Relaxed point defects in Cu2Al2SeS3 (C2)

Each is one defect in a periodic cell, named by the atoms that it adds and removes. Nearby atoms may have rearranged, and its site needn't be the most stable one. Unless it was free, the lattice is the bulk crystal's, which may come from another functional.

Al in place of one S atom (Al13Cu12S17Se6, charge -3), relaxed in r2SCAN:
48
Lattice="-3.5365 8.0472 -4.7996 3.5365 8.0472 4.7996 4.7985 0 -9.6074" pbc="T T T"
S 2.495 9.427 -11.026
Cu 0.708 8.247 -10.224
Se 4.673 12.163 -9.629
Cu 2.792 10.594 -9.091
Cu 3.114 4.794 -8.823
S 1.127 6.87 -8.406
S 1.193 12.046 -8.206
Al 4.925 3.281 -7.922
Al 5.383 8.129 -7.85
Al 5.36 13.54 -7.816
S 3.582 9.381 -7.26
S 3.588 14.824 -7.22
Al 2.145 3.274 -7.061
Al 1.79 8.107 -6.663
Al 3.835 5.152 -6.601
Al 1.822 13.529 -6.636
S 6.047 6.877 -6.101
S 5.955 12.127 -6.146
S 0.06 9.43 -6.004
Cu 4.109 3.03 -5.611
Cu 4.286 10.645 -5.478
Cu -1.671 8.029 -5.444
Se 2.27 1.445 -4.787
Se 2.395 6.804 -4.763
Se 2.472 12.174 -4.809
Cu 0.521 5.313 -4.256
Cu 6.487 8.115 -4.209
Cu 0.596 10.748 -4.205
S -1.177 6.742 -3.599
S 4.758 9.479 -3.566
Al 3.016 8.223 -2.972
Al 2.93 2.711 -2.924
Al 3.013 13.547 -2.928
S 1.169 4.052 -2.418
S 1.217 9.464 -2.416
S 1.174 14.764 -2.396
Al -0.613 2.755 -1.871
Al -0.564 8.158 -1.898
Al -0.648 13.5 -1.941
S 3.591 6.791 -1.278
S 3.539 12.124 -1.298
Cu 1.898 5.353 -0.645
Cu 1.796 10.807 -0.649
Se 0.002 6.767 -0.096
Se 0.048 1.451 -0.034
Cu 3.999 7.986 0.654
S 2.408 4.073 1.171
S 2.312 9.483 1.17

Al in place of one S atom (Al13Cu12S17Se6, charge +2, atomic moments summing to 0.5 μB), relaxed in r2SCAN:
48
Lattice="-3.5365 8.0472 -4.7996 3.5365 8.0472 4.7996 4.7985 0 -9.6074" pbc="T T T"
S 2.442 4.075 -10.85
S 2.478 9.426 -10.838
Cu 0.768 7.999 -10.244
Se 4.758 12.108 -9.615
Se 4.766 1.431 -9.541
Cu 2.778 5.654 -9.269
Cu 2.904 10.684 -8.977
S 1.147 6.797 -8.326
Al 5.591 2.805 -7.761
Al 5.402 8.189 -7.782
Al 5.376 13.49 -7.79
Al 3.602 4.497 -7.209
S 3.6 9.412 -7.21
S 3.599 14.764 -7.21
Al 1.61 2.806 -6.66
Al 1.798 8.189 -6.639
Al 1.823 13.49 -6.63
S 6.052 6.796 -6.095
S 0.024 9.455 -6.053
Cu -1.697 8.059 -5.401
Cu 4.296 10.684 -5.444
Cu 4.422 5.655 -5.147
Se 2.433 1.431 -4.879
Se 2.341 6.713 -4.829
Se 2.443 12.108 -4.805
Cu 0.458 5.306 -4.156
Cu 6.431 7.998 -4.178
Cu 0.615 10.654 -4.186
S 4.758 4.074 -3.569
S -1.205 6.756 -3.572
S 4.723 9.427 -3.583
S -1.018 12.136 -3.609
Al 2.973 2.769 -2.983
Al 3 8.1 -2.954
Al 2.917 13.497 -2.946
S 1.201 4.043 -2.406
S 1.2 9.351 -2.407
S 1.2 14.851 -2.407
Al -0.599 8.098 -1.859
Al -0.516 13.496 -1.867
Al -0.572 2.77 -1.83
S 3.606 6.758 -1.242
S 3.421 12.137 -1.205
Cu 1.946 5.306 -0.658
Cu 1.788 10.655 -0.629
Se 0.062 6.711 0.016
Cu 4.098 8.06 0.589
S 2.376 9.456 1.239

Al in place of one S atom (Al13Cu12S17Se6, charge -2, atomic moments summing to 0.5 μB), relaxed in r2SCAN:
48
Lattice="-3.5365 8.0472 -4.7996 3.5365 8.0472 4.7996 4.7985 0 -9.6074" pbc="T T T"
S 2.5 9.457 -11.035
Cu 0.714 8.242 -10.251
Se 4.792 1.459 -9.61
Se 4.699 12.161 -9.627
Cu 2.818 10.616 -9.087
Cu 3.149 4.821 -8.794
S 1.139 6.866 -8.417
S 1.188 12.044 -8.207
Al 5.07 3.265 -7.9
Al 5.366 8.151 -7.852
Al 5.368 13.539 -7.798
S 3.574 9.406 -7.256
S 3.585 14.825 -7.237
Al 2.061 3.307 -6.945
Al 1.772 8.137 -6.685
Al 3.89 5.076 -6.581
Al 1.826 13.528 -6.637
S 5.932 6.787 -6.123
S 5.963 12.133 -6.107
S 0.03 9.422 -6.01
Cu 4.135 2.99 -5.583
Cu 4.279 10.659 -5.474
Cu -1.709 8.039 -5.418
Se 2.269 1.457 -4.812
Se 2.463 6.772 -4.846
Se 2.462 12.179 -4.803
Cu 0.552 5.344 -4.253
Cu 6.429 8.074 -4.249
Cu 0.616 10.713 -4.211
S -1.174 6.743 -3.599
S 4.787 9.527 -3.555
S -1.086 12.124 -3.65
Al 3.063 8.208 -3.011
Al 2.918 2.722 -2.922
Al 2.985 13.577 -2.939
S 1.163 4.064 -2.414
S 1.237 9.415 -2.437
S 1.147 14.796 -2.392
Al -0.616 2.764 -1.866
Al -0.569 8.149 -1.903
Al -0.646 13.491 -1.932
S 3.591 6.792 -1.297
S 3.506 12.156 -1.288
Cu 1.795 10.767 -0.667
Cu 1.882 5.379 -0.642
Se -0.033 6.766 -0.072
Cu 3.995 7.985 0.626
S 2.314 9.477 1.184

Al in place of one S atom (Al13Cu12S17Se6, charge -4, atomic moments summing to 0.3 μB), loosely relaxed in r2SCAN:
48
Lattice="-3.5365 8.0472 -4.7996 3.5365 8.0472 4.7996 4.7985 0 -9.6074" pbc="T T T"
S 2.501 9.434 -11.043
Cu 0.708 8.286 -10.211
Se 4.655 12.163 -9.62
Cu 2.756 10.591 -9.099
Cu 3.112 4.781 -8.854
S 1.137 6.888 -8.412
S 1.167 12.054 -8.212
Al 4.952 3.317 -7.933
Al 5.36 8.122 -7.836
Al 5.362 13.547 -7.82
S 3.576 9.396 -7.263
S 3.59 14.826 -7.2
Al 2.115 3.365 -7.125
Al 1.818 8.085 -6.662
Al 3.889 5.19 -6.63
Al 1.807 13.535 -6.64
S 5.962 12.117 -6.168
S 6.054 6.889 -6.087
S 0.076 9.404 -5.994
Cu 4.068 3.037 -5.664
Cu -1.681 8.009 -5.466
Cu 4.286 10.651 -5.483
Se 2.256 1.433 -4.764
Se 2.473 12.173 -4.824
Se 2.397 6.799 -4.736
Cu 0.521 5.307 -4.227
Cu 6.473 8.109 -4.184
Cu 0.612 10.743 -4.222
S -1.173 6.746 -3.599
S 4.751 9.493 -3.559
S -1.107 12.113 -3.648
Al 3.013 8.232 -2.961
Al 2.935 2.682 -2.911
Al 3.064 13.514 -2.939
S 1.176 4.035 -2.407
S 1.222 9.486 -2.406
S 1.189 14.713 -2.398
Al -0.608 2.736 -1.868
Al -0.554 8.167 -1.902
Al -0.671 13.482 -1.94
S 3.586 6.801 -1.265
S 3.533 12.121 -1.267
Cu 1.896 5.351 -0.648
Cu 1.785 10.814 -0.613
Se -0.001 6.768 -0.103
Se 0.051 1.434 -0.028
Cu 4.003 7.969 0.688
S 2.303 9.461 1.178

Al in place of one Se atom (Al13Cu12S18Se5, charge -1), loosely relaxed in r2SCAN:
48
Lattice="-3.5365 8.0472 -4.7996 3.5365 8.0472 4.7996 4.7985 0 -9.6074" pbc="T T T"
S 2.422 4.177 -10.86
S 2.523 9.543 -10.757
Cu 0.801 8.123 -10.243
Cu 2.915 5.372 -8.959
Cu 2.953 10.774 -8.893
S 1.216 6.82 -8.368
Al 5.403 2.75 -7.844
Al 5.388 8.211 -7.809
Al 5.386 13.575 -7.758
S 3.613 4.102 -7.184
S 3.586 9.436 -7.158
S 3.573 14.782 -7.121
Al 1.863 2.814 -6.672
Al 1.764 8.183 -6.637
Al 1.781 13.513 -6.608
S 0.07 4.103 -6.091
S 5.924 6.753 -6.133
S -0.063 9.429 -6.024
Cu 4.253 5.358 -5.395
Cu -1.641 7.796 -5.421
Cu 4.338 10.737 -5.424
Se 2.401 1.439 -4.805
Se 2.4 6.808 -4.805
Se 2.403 12.094 -4.809
Cu 0.56 5.339 -4.206
Cu 6.416 7.784 -4.195
Cu 0.47 10.738 -4.196
S 4.865 9.438 -3.591
S 4.731 4.101 -3.522
S -1.112 6.745 -3.49
Al 3.037 8.186 -2.976
Al 3.022 13.512 -3.008
Al 2.938 2.81 -2.936
S 1.218 9.44 -2.457
S 1.23 14.775 -2.5
S 1.184 4.087 -2.413
Al -0.583 13.569 -1.87
Al -0.626 2.749 -1.765
Al -0.588 8.21 -1.818
S 3.585 6.82 -1.247
Cu 1.888 5.37 -0.651
Cu 1.846 10.779 -0.723
Al -0.001 1.131 -0.005
Se 0.001 6.798 -0.009
Se -0.003 12.22 -0.008
Cu 3.998 8.122 0.63
S 2.277 9.546 1.14
S 2.372 4.161 1.244

Al in place of one Se atom (Al13Cu12S18Se5, charge -3), relaxed in r2SCAN:
48
Lattice="-3.5365 8.0472 -4.7996 3.5365 8.0472 4.7996 4.7985 0 -9.6074" pbc="T T T"
S 2.449 4.178 -10.894
S 2.457 9.545 -10.786
Cu 0.788 8.075 -10.273
Cu 2.917 5.347 -8.981
Cu 2.964 10.748 -8.928
S 1.222 6.802 -8.375
Al 5.303 2.689 -8.022
Al 5.484 8.189 -7.785
Al 5.377 13.604 -7.755
S 3.57 4.091 -7.187
S 3.68 9.429 -7.199
S 3.519 14.776 -7.166
Al 1.834 2.798 -6.671
Al 1.862 8.189 -6.688
Al 1.78 13.497 -6.609
S 0.05 4.097 -6.074
S 5.916 6.744 -6.083
S 0.125 9.471 -6.084
Cu -1.563 8.047 -5.469
Cu 4.378 10.742 -5.453
Cu 4.232 5.335 -5.412
Se 2.399 1.421 -4.809
Se 2.398 6.825 -4.808
Se 2.402 12.068 -4.81
Cu 0.565 5.335 -4.203
Cu 0.428 10.744 -4.164
Cu 6.363 8.045 -4.146
S 4.749 4.097 -3.541
S -1.116 6.746 -3.532
S 4.675 9.47 -3.53
Al 3.018 13.496 -3.006
Al 2.966 2.797 -2.945
Al 2.938 8.189 -2.928
S 1.23 4.092 -2.429
S 1.12 9.428 -2.417
S 1.281 14.777 -2.448
Al -0.576 13.603 -1.859
Al -0.685 8.19 -1.83
Al -0.5 2.689 -1.595
S 3.577 6.804 -1.239
Cu 1.834 10.748 -0.687
Cu 1.884 5.347 -0.635
Al 0 0.987 -0.004
Se 0.001 6.805 -0.004
Se 0 12.228 -0.003
Cu 4.011 8.075 0.66
S 2.341 9.544 1.171
S 2.352 4.177 1.28

Al in place of one Se atom (Al13Cu12S18Se5, charge -2, atomic moments summing to 0.4 μB), loosely relaxed in r2SCAN:
48
Lattice="-3.5365 8.0472 -4.7996 3.5365 8.0472 4.7996 4.7985 0 -9.6074" pbc="T T T"
S 2.43 4.174 -10.877
S 2.492 9.544 -10.772
Cu 0.795 8.1 -10.259
Cu 2.917 5.359 -8.969
Cu 2.963 10.76 -8.911
S 1.223 6.811 -8.371
Al 5.371 2.724 -7.927
Al 5.435 8.198 -7.793
Al 5.381 13.591 -7.756
S 3.591 4.087 -7.191
S 3.632 9.434 -7.178
S 3.546 14.779 -7.143
Al 1.842 2.804 -6.674
Al 1.813 8.188 -6.661
Al 1.78 13.509 -6.612
S 0.056 4.099 -6.082
S 5.912 6.743 -6.107
S 0.033 9.449 -6.054
Cu 4.236 5.335 -5.409
Cu -1.595 7.908 -5.435
Cu 4.345 10.744 -5.434
Se 2.4 1.431 -4.808
Se 2.399 6.815 -4.808
Se 2.399 12.09 -4.808
Cu 0.563 5.335 -4.206
Cu 6.396 7.908 -4.182
Cu 0.453 10.744 -4.18
S 4.767 9.448 -3.561
S 4.744 4.099 -3.533
S -1.113 6.744 -3.509
Al 2.987 8.188 -2.955
Al 3.02 13.509 -3.003
Al 2.958 2.804 -2.941
S 1.253 14.779 -2.472
S 1.209 4.087 -2.425
S 1.168 9.434 -2.437
Al -0.581 13.591 -1.858
Al -0.635 8.197 -1.822
Al -0.571 2.725 -1.688
S 3.578 6.812 -1.245
Cu 1.837 10.76 -0.704
Cu 1.885 5.359 -0.646
Al 0.002 1.077 -0.004
Se 0.001 6.8 -0.004
Se 0.001 12.226 -0.004
Cu 4.005 8.1 0.645
S 2.308 9.545 1.157
S 2.369 4.175 1.262

Al in place of one Cu atom (Al13Cu11S18Se6, charge +2), loosely relaxed in r2SCAN:
48
Lattice="-3.5365 8.0472 -4.7996 3.5365 8.0472 4.7996 4.7985 0 -9.6074" pbc="T T T"
S 2.46 4.087 -10.843
S 2.421 9.443 -10.842
Al 0.686 8.097 -10.224
Se 4.779 12.134 -9.607
Cu 2.92 5.366 -9.002
Cu 2.91 10.718 -8.959
S 1.202 6.822 -8.398
Al 5.362 2.843 -7.824
Al 5.421 8.159 -7.757
Al 5.463 13.469 -7.778
S 3.588 4.092 -7.207
S 3.619 9.431 -7.22
S 3.625 14.804 -7.172
Al 1.783 2.83 -6.736
Al 1.839 8.216 -6.599
Al 1.75 13.501 -6.619
S 0.052 4.111 -6.055
S 5.989 6.8 -6.024
S 0.047 9.468 -6.042
Cu 4.281 5.383 -5.444
Cu -1.648 8.039 -5.436
Cu 4.292 10.713 -5.45
Se 2.389 1.423 -4.815
Se 2.388 6.772 -4.814
Se 2.406 12.122 -4.814
Cu 0.518 5.353 -4.172
Cu 6.468 8.066 -4.163
Cu 0.511 10.719 -4.166
S 4.762 4.124 -3.577
S -1.179 6.783 -3.57
S 4.744 9.454 -3.58
Al 2.974 8.16 -2.97
Al 2.928 13.489 -2.962
Al 3.029 2.837 -2.906
S 1.205 4.057 -2.417
S 1.19 9.437 -2.397
S 1.198 14.797 -2.392
Al -0.579 2.777 -1.851
Al -0.531 8.099 -1.85
Al -0.606 13.534 -1.834
S 3.574 6.792 -1.248
Cu 1.89 5.337 -0.64
Cu 1.881 10.732 -0.633
Se 0.013 1.403 0
Se 0.012 6.762 0.016
Cu 4.024 7.998 0.642
S 2.369 9.47 1.226
S 2.356 4.1 1.254

Al in place of one Cu atom (Al13Cu11S18Se6, charge +1, atomic moments summing to 0.4 μB), loosely relaxed in r2SCAN:
48
Lattice="-3.5365 8.0472 -4.7996 3.5365 8.0472 4.7996 4.7985 0 -9.6074" pbc="T T T"
S 2.481 9.633 -10.863
S 2.449 4.086 -10.841
Al 1.05 7.844 -10.372
Se 4.829 12.2 -9.546
Cu 2.896 5.398 -9.011
Cu 2.953 10.806 -8.922
S 1.173 6.77 -8.281
Al 5.366 2.904 -7.837
Al 5.413 8.152 -7.777
Al 5.429 13.606 -7.672
S 3.464 14.781 -7.274
S 3.565 4.101 -7.215
S 3.605 9.421 -7.227
Al 1.825 2.767 -6.678
Al 1.824 8.198 -6.574
Al 1.68 13.493 -6.621
S 0.062 4.045 -6.022
S 5.975 6.791 -6.049
S 0.049 9.481 -6.029
Cu 4.276 10.713 -5.46
Cu 4.274 5.368 -5.444
Cu -1.653 8.058 -5.442
Se 2.568 1.296 -4.87
Se 2.396 6.774 -4.783
Se 2.396 12.137 -4.807
Cu 0.515 5.35 -4.184
Cu 6.418 8.109 -4.224
Cu 0.505 10.738 -4.146
S 4.722 4.105 -3.572
S -1.165 6.8 -3.59
S 4.705 9.473 -3.57
Al 3.015 2.752 -2.971
Al 2.941 8.178 -2.943
Al 2.93 13.456 -2.909
S 1.211 4.016 -2.449
S 1.147 9.433 -2.381
S 1.199 14.791 -2.384
Al -0.596 2.781 -1.861
Al -0.643 8.126 -1.836
Al -0.596 13.53 -1.809
S 3.533 6.806 -1.228
Cu 1.861 5.333 -0.683
Cu 1.849 10.708 -0.61
Se 0.004 1.426 0.004
Se 0.001 6.767 -0.002
Cu 4.123 8.028 0.625
S 2.359 4.152 1.234
S 2.39 9.441 1.232

One Cu vacancy (Al24Cu23S36Se12, charge -1), relaxed in r2SCAN:
95
Lattice="-1.1373 8.0472 -9.6033 11.8716 -5.3648 -0.0081 -7.0731 -5.3648 -9.5993" pbc="T T T"
S 0.077 -1.25 -17.954
S -5.867 1.423 -17.954
S 2.462 -3.96 -16.772
S -3.468 -1.302 -16.809
Al 0.695 0.083 -16.199
Al -5.301 2.834 -16.247
S 4.835 -1.261 -15.666
S -1.075 1.418 -15.65
Cu -2.794 0.004 -15.04
Se 1.37 -1.324 -14.438
Se -4.675 1.421 -14.419
Cu -0.568 -2.635 -13.793
Cu -6.591 0.032 -13.764
Cu 5.305 -0.021 -13.799
Cu -0.624 2.682 -13.774
S 3.584 -3.924 -13.169
S -2.318 -1.259 -13.163
S 3.608 1.416 -13.16
S -2.329 4.108 -13.159
Al 1.888 -5.233 -12.558
Al -4.078 -2.56 -12.558
Al 1.84 0.076 -12.609
Al -4.095 2.797 -12.572
S 0.062 -3.981 -12.016
S -5.873 -1.291 -12.015
S 5.989 -1.305 -12.008
S 0.071 1.381 -12.009
Al 4.185 -2.598 -11.475
Al -1.726 0.122 -11.458
Al 4.203 2.784 -11.454
Al 4.21 -7.925 -11.442
Al -1.72 -5.243 -11.447
Al -1.736 5.478 -11.441
S 2.454 -1.252 -10.851
S -3.479 1.432 -10.854
S 8.386 1.429 -10.852
S 2.443 -6.635 -10.843
S -3.485 -3.942 -10.849
S 2.457 4.107 -10.847
Cu 6.681 -5.356 -10.258
Cu 0.742 -8.061 -10.236
Cu -5.197 -5.364 -10.231
Cu 0.749 -2.686 -10.25
Cu 6.681 -0.01 -10.246
Cu 0.747 2.68 -10.243
Se 4.798 -9.307 -9.603
Se -1.135 -6.635 -9.606
Se 4.803 -3.946 -9.602
Se -1.134 -1.261 -9.608
Se 4.804 1.417 -9.599
Se -1.126 4.101 -9.605
Cu 2.919 -5.365 -8.975
Cu -3.02 -2.677 -8.972
Cu 2.917 0.001 -8.976
Cu -3.017 2.691 -8.973
Cu 8.855 2.665 -8.951
Cu 2.909 5.371 -8.969
S 7.151 -6.605 -8.378
S 1.21 -3.94 -8.364
S 7.145 -1.259 -8.358
S 1.217 1.428 -8.359
Al -0.539 -5.259 -7.756
Al 5.396 -2.57 -7.762
Al -0.542 0.12 -7.764
Al 5.411 2.796 -7.751
Al 5.416 -7.943 -7.738
Al -0.589 5.514 -7.748
S 3.601 -6.67 -7.217
S -2.328 -3.986 -7.211
S 3.599 -1.3 -7.204
S -2.335 1.386 -7.202
Al 7.742 -5.251 -6.654
Al 1.806 -2.569 -6.651
Al 7.782 0.133 -6.661
Al 1.8 2.813 -6.648
S 0.05 4.118 -6.05
S 5.986 -3.942 -6.043
S 0.053 -1.255 -6.049
S 5.996 1.418 -6.043
Cu 4.283 -5.382 -5.443
Cu -1.656 -2.686 -5.442
Cu 10.214 -2.669 -5.443
Cu 4.287 0.002 -5.441
Se 8.337 -6.632 -4.809
Se 2.404 -3.95 -4.806
Se 8.331 -1.26 -4.798
Se 2.404 1.421 -4.807
Cu 6.455 -2.675 -4.172
Cu 0.517 0.009 -4.172
S 10.683 -3.932 -3.563
S 4.742 -1.257 -3.556
Al 8.931 -5.25 -2.965
Al 2.99 -2.57 -2.956
S 7.131 -3.987 -2.407
S 1.197 -1.298 -2.405
